Relaxed structures: amorphous Hf54Si31Ta15 oxide

A learned potential made each cell by melting and quenching, and DFT then relaxed it at 0 K.

A cell of the glass, with its volume free (Hf17O69Si10Ta6), relaxed in r2SCAN+rVV10:
102
Lattice="11.0823 0 0 0 11.0823 0 0 0 11.0823" pbc="T T T"
O 4.278 9.274 0.177
O 0.612 2.327 0.395
O 5.727 3.288 0.521
O 9.086 6.091 0.644
Hf 7.503 4.462 0.844
Hf 6.899 1.024 0.932
Si 2.88 9.207 0.995
O 9.077 0.662 1.075
O 10.442 8.065 1.315
O 6.284 5.828 1.393
O 2.452 7.686 1.419
O 7.114 10.168 1.647
Hf 9.455 9.876 1.848
O 7.74 2.682 1.982
O 2.797 10.262 2.218
O 0.595 5.849 2.311
O 5.53 1.153 2.423
O 3.334 5.474 2.432
O 0.14 10.527 2.395
Si 2.067 6.474 2.491
Hf 9.832 6.551 2.553
O 8.171 7.853 2.731
O 8.659 4.885 2.763
O 5.291 8.039 2.857
Hf 5.117 6.043 2.969
Ta 6.785 9.083 3.225
Si 1.529 10.663 3.167
O 8.657 10.087 3.729
O 1.721 1.058 3.814
Ta 7.937 3.371 3.764
O 6.301 4.549 3.893
Si 5.601 1.074 4.005
O 2.069 7.1 4.01
O 10.624 7.955 4.063
O 1.629 9.621 4.431
O 6.857 1.969 4.518
O 9.624 2.803 4.462
O 5.917 10.606 4.463
Si 1.043 8.133 4.7
O 4.252 1.508 4.821
O 4.994 6.274 5.058
O 7.013 8.505 5.129
Ta 2.484 1.752 5.408
O 2.082 3.563 5.381
Hf 9.064 8.941 5.381
O 8.006 4.287 5.683
Ta 6.176 5.143 5.875
O 9.319 7.079 6.087
O 10.416 10.207 6.052
Ta 9.555 3.154 6.333
O 1.049 8.007 6.34
O 4.213 9.099 6.266
Hf 6.037 9.81 6.446
O 1.79 0.256 6.498
O 0.229 2.249 6.634
O 5.253 3.716 6.64
O 8.896 1.406 6.837
O 10.643 4.694 6.753
Hf 2.565 9.554 7.137
O 8.057 9.714 7.098
O 3.117 2.295 7.324
Hf 1.463 3.928 7.335
Hf 10.88 0.367 7.387
O 6.557 6.158 7.411
Hf 10.641 6.776 7.442
O 6.125 0.453 7.512
Si 4.264 3.289 7.857
O 1.378 5.876 7.911
O 8.614 3.449 8.195
O 3.34 4.554 8.306
Hf 7.613 1.4 8.495
O 3.589 10.612 8.502
O 9.824 8.241 8.617
O 6.038 8.77 8.606
O 0.79 10.013 8.565
O 2.582 8.219 8.832
O 5.24 2.769 9.045
O 9.631 0.676 9.105
O 0.951 3.008 9.064
O 9.733 5.822 9.098
Hf 8.127 9.329 9.07
Hf 6.215 6.696 9.268
Si 8.83 4.523 9.408
Hf 2.539 6.156 9.53
Si 1.353 8.957 9.655
Hf 5.006 10.28 9.719
O 7.321 4.998 9.878
O 4.451 6.401 9.95
O 7.094 10.871 9.872
O 0.652 7.502 10.079
O 7.791 7.611 10.099
O 7.75 2.111 10.396
Si 4.73 2.519 10.626
Si 1.596 3.239 10.569
Ta 9.787 7.489 10.626
O 3.143 2.698 10.673
O 9.455 3.809 10.731
O 5.082 0.932 10.847
Hf 9.888 1.811 10.798
O 1.727 4.852 10.771
O 9.323 9.405 10.806
O 1.736 9.716 11.007

A cell of the glass, with its volume free (Hf17O69Si10Ta6), relaxed in r2SCAN+rVV10:
102
Lattice="10.916 0 0 0 10.916 0 0 0 10.916" pbc="T T T"
O 3.441 5.033 0.05
O 8.307 2.932 0.33
O 6.788 9.311 0.301
O 4.997 2.401 0.44
Hf 0.532 9.004 0.432
O 3.965 0.044 0.584
Hf 4.696 9.147 0.725
Si 0.978 1.292 0.763
O 4.982 6.949 0.811
Hf 8.002 7.813 0.786
O 9.525 8.935 0.816
O 2.373 2.09 1.047
Hf 2.513 6.62 1.007
Si 3.847 1.496 1.235
O 8.811 5.864 1.242
O 0.744 7.238 1.345
O 1.058 10.676 1.289
O 10.77 2.069 1.617
Hf 6.532 3.431 1.563
O 3.432 8.094 2.333
O 5.391 4.621 2.575
O 6.939 7.529 2.559
O 5.593 10.001 2.569
O 6.935 1.799 2.674
O 10.528 4.425 2.676
Si 9.164 5.279 2.726
O 4.154 1.489 2.858
O 2.993 5.642 2.857
Hf 5.005 6.504 2.913
Si 10.89 2.856 3.015
O 7.99 4.175 3.016
Ta 5.812 0.551 3.608
O 1.482 2.809 3.647
O 8.979 6.527 3.782
Si 2.914 8.488 3.895
O 2.92 10.067 3.933
O 9.791 2.215 4.055
Si 7.545 7.269 4.087
Hf 2.333 4.585 4.442
O 1.526 7.861 4.437
O 0.773 0.438 4.634
Hf 2.626 1.004 4.629
O 6.299 6.386 4.637
O 4.208 7.652 4.555
O 7.46 0.3 4.727
Hf 7.958 2.908 4.701
O 5.999 2.678 4.907
O 7.667 8.625 4.921
O 0.555 5.107 4.962
O 4.734 0.312 5.188
O 3.427 3.013 5.236
O 8.798 4.456 5.701
Hf 10.319 1.011 5.843
Si 7.716 9.997 5.79
Si 4.884 3.2 5.965
O 2.789 5.948 5.985
Hf 0.856 6.762 5.975
O 5.124 4.729 6.329
O 9.257 10.163 6.291
Hf 4.805 6.714 6.362
O 8.665 2.149 6.493
O 2.658 0.688 6.684
O 0.276 2.693 6.674
O 9.755 7.455 6.674
O 4.106 8.661 6.99
O 6.613 10.077 6.997
Hf 4.487 10.642 7.117
O 4.951 2.138 7.197
Ta 9.747 3.771 7.195
O 6.708 7.104 7.203
O 1.369 8.193 7.407
O 0.216 0.173 7.508
O 0.276 5.308 7.703
Hf 10.504 9.133 7.883
Ta 8.35 7.051 7.99
O 8.598 5.148 8.275
O 4.346 6.616 8.549
Ta 1.735 0.629 8.617
O 8.486 8.94 8.555
O 3.066 10.256 8.735
Hf 3.02 8.199 8.797
O 5.426 0.419 8.904
O 4.872 4.164 8.914
O 9.37 2.912 8.982
O 3.047 1.966 9.102
Ta 4.936 2.31 9.149
O 6.852 2.615 9.227
Si 0.37 6.037 9.199
O 10.31 7.371 9.171
Hf 6.838 9.946 9.261
O 0.728 9.724 9.476
O 1.823 6.59 9.64
O 5.03 8.881 9.611
O 8.198 0.459 9.808
Si 8.237 2.048 9.814
O 7.784 6.797 9.942
O 0.694 1.345 10.088
Ta 4.937 5.604 10.105
Hf 8.668 4.787 10.313
O 10.628 5.036 10.28
O 6.537 4.8 10.912
O 2.788 8.458 10.893

A cell of the glass, with its volume free (Hf18O66Si10Ta4), relaxed in r2SCAN+rVV10:
98
Lattice="10.8238 0 0 0 10.8238 0 0 0 10.8238" pbc="T T T"
O 2.481 7.135 0.056
Si 0.105 1.371 0.249
O 8.39 8.823 0.388
O 3.294 4.274 0.498
O 0.34 5.704 0.554
Hf 3.176 8.808 0.703
O 9.816 0.346 0.799
O 5.017 8.076 0.987
O 7.214 0.26 1.105
Si 8.596 10.199 1.202
O 1.244 1.792 1.351
O 1.54 9.942 1.419
O 6.438 2.582 1.461
Hf 6.997 4.587 1.543
O 9.066 4.99 1.583
O 4.043 10.517 1.684
O 3.939 2.123 1.908
Si 3.736 3.755 1.995
Si 10.389 5.895 1.964
Ta 2.416 0.635 2.32
Hf 5.603 0.883 2.299
O 6.823 6.542 2.269
Si 5.826 7.844 2.32
O 10.179 7.423 2.386
O 5.052 4.561 2.572
O 2.4 8.067 2.655
O 9.07 9.802 2.705
O 6.511 9.192 2.931
O 2.523 3.808 3.084
Hf 0.483 8.926 3.069
O 0.307 5.183 3.219
O 0.918 0.1 3.523
O 9.364 2.315 3.589
O 7.576 4.43 3.613
O 4.884 7.215 3.582
O 3.335 0.671 4.014
O 5.96 1.297 4.187
Si 8.646 3.486 4.431
Hf 6.117 5.765 4.357
Hf 2.952 7.345 4.387
Hf 8.004 9.158 4.387
Ta 1.243 4.138 4.451
Hf 10.262 0.875 4.697
O 1.086 7.942 4.823
O 10.105 9.542 4.775
O 1.126 2.249 4.88
O 8.165 0.323 4.975
O 2.553 5.475 5.021
O 7.399 7.169 5.07
O 9.882 4.237 5.21
Si 6.978 1.379 5.428
O 7.615 2.879 5.545
O 6.273 9.308 5.622
O 3.652 8.617 5.659
Hf 2.655 1.071 5.83
O 4.937 5.365 5.866
O 3.837 2.734 6.305
Si 4.834 9.388 6.382
O 1.4 10.435 6.384
O 1.348 4.205 6.55
Hf 0.028 8.584 6.519
O 8.591 9.042 6.506
O 4.37 0.073 6.638
O 9.901 1.379 6.59
Hf 3.37 4.569 6.917
O 10.163 6.74 6.85
O 6.693 0.945 6.968
Ta 7.067 7.916 7.095
Hf 10.316 4.852 7.156
O 6.989 6.094 7.435
Hf 8.763 0.145 7.586
O 5.336 8.505 7.682
O 1.519 8.285 7.948
O 2.688 1.097 8.019
Hf 4.82 1.664 8.082
O 10.433 9.96 8.058
O 8.915 4.228 8.388
Ta 1.594 10.408 8.51
O 6.409 2.948 8.595
O 3.922 3.485 8.746
O 3.129 5.699 8.765
O 7.861 8.422 8.755
Hf 7.026 4.804 8.931
O 0.425 5.092 8.938
O 8.347 0.804 9.343
Hf 1.269 6.873 9.436
O 2.816 9.684 9.731
O 0.773 0.679 9.792
O 5.305 0.979 9.841
O 10.33 7.771 9.787
Si 3.917 4.709 9.873
Si 8.743 7.813 9.997
O 8.233 6.248 10.126
O 5.457 5.148 10.243
Hf 7.026 1.826 10.338
Hf 9.78 4.581 10.349
O 7.766 3.803 10.624
O 10.246 2.749 10.658

A cell of the glass, with its volume free (Hf17O69Si10Ta6), relaxed in r2SCAN+rVV10:
102
Lattice="11.0038 0 0 0 11.0038 0 0 0 11.0038" pbc="T T T"
O 0.47 4.638 0.007
O 8.722 5.025 0.177
Hf 2.106 8.92 0.187
Hf 5.123 6.12 0.383
O 0.686 1.322 0.793
O 8.745 9.869 0.816
O 5.508 10.605 0.801
Hf 9.747 0.879 0.867
O 6.16 4.385 1.139
O 3.622 4.766 1.103
O 1.663 7.173 1.127
O 7.764 1.431 1.252
O 4.795 1.817 1.507
Hf 7.959 3.561 1.48
O 2.973 9.663 1.87
O 5.225 6.768 2.263
Hf 6.301 0.721 2.43
O 9.773 2.405 2.443
Hf 4.636 3.625 2.435
O 8.875 7.372 2.432
O 10.309 10.582 2.459
Ta 8.874 9.215 2.604
Si 1.206 7.022 2.701
O 7.051 9.651 2.838
O 8.579 4.76 2.884
O 10.973 5.988 3.015
O 6.569 2.767 3.142
O 0.563 8.48 3.156
Si 9.382 6.06 3.313
Si 3.511 9.951 3.33
O 3.042 2.819 3.39
O 2.496 6.624 3.578
O 4.738 10.99 3.622
Si 10.332 2.436 3.975
Hf 4.432 6.702 4.013
O 4.725 4.712 4.135
O 4.279 8.729 4.125
Ta 0.395 10.194 4.091
O 2.266 10.452 4.237
O 0.628 3.382 4.264
O 10.938 0.976 4.424
O 7.041 0.56 4.47
O 9.322 9.567 4.519
Si 2.142 2.99 4.683
Hf 6.143 9.538 4.733
O 9.086 2.778 4.939
O 8.912 6.346 4.852
O 6.419 7.301 4.915
Hf 7.17 2.489 5.029
O 5.121 2.306 5.597
O 6.845 4.633 5.565
Si 7.469 6.192 5.632
O 2.274 1.702 5.754
O 2.668 3.997 5.938
O 0.292 9.511 5.904
Hf 4.78 4.282 6.174
O 7.448 9.437 6.258
O 5.054 10.078 6.357
Hf 4.033 0.804 6.533
O 4.418 6.19 6.474
Ta 9.381 9.877 6.619
O 2.332 7.678 6.775
O 9.559 0.626 6.913
O 0.031 2.8 7.113
O 7.778 6.465 7.195
O 2.493 10.558 7.271
Ta 1.826 2.8 7.545
Ta 1.481 9.098 7.566
O 6.022 0.883 7.655
O 5.566 3.663 7.904
O 7.909 2.554 8.027
Ta 6.352 9.833 8.018
O 3.458 1.828 8.14
Hf 3.8 7.115 8.131
O 5.413 8.209 8.051
O 10.573 9.177 8.115
O 8.282 9.871 8.287
Si 6.357 2.348 8.409
Hf 9.773 2.055 8.528
O 2.091 4.339 8.549
O 9.715 4.405 8.915
O 0.918 1.774 9.143
Hf 8.174 5.924 9.073
O 2.381 8.417 9.183
O 4.938 10.414 9.437
O 9.246 7.359 9.692
O 9.633 0.442 9.832
O 3.671 5.958 9.81
O 5.997 2.126 9.962
O 6.466 6.131 9.962
O 6.949 9.136 9.995
Hf 9.405 9.299 9.96
O 2.612 0.041 10.515
Si 10.001 4.28 10.515
Hf 2.367 4.565 10.544
Si 1.646 1.353 10.554
Hf 4.464 1.117 10.653
O 2.819 2.544 10.717
Si 5.525 9.427 10.68
O 9.541 2.726 10.769
O 0.26 9.381 10.835
O 4.536 8.198 10.978
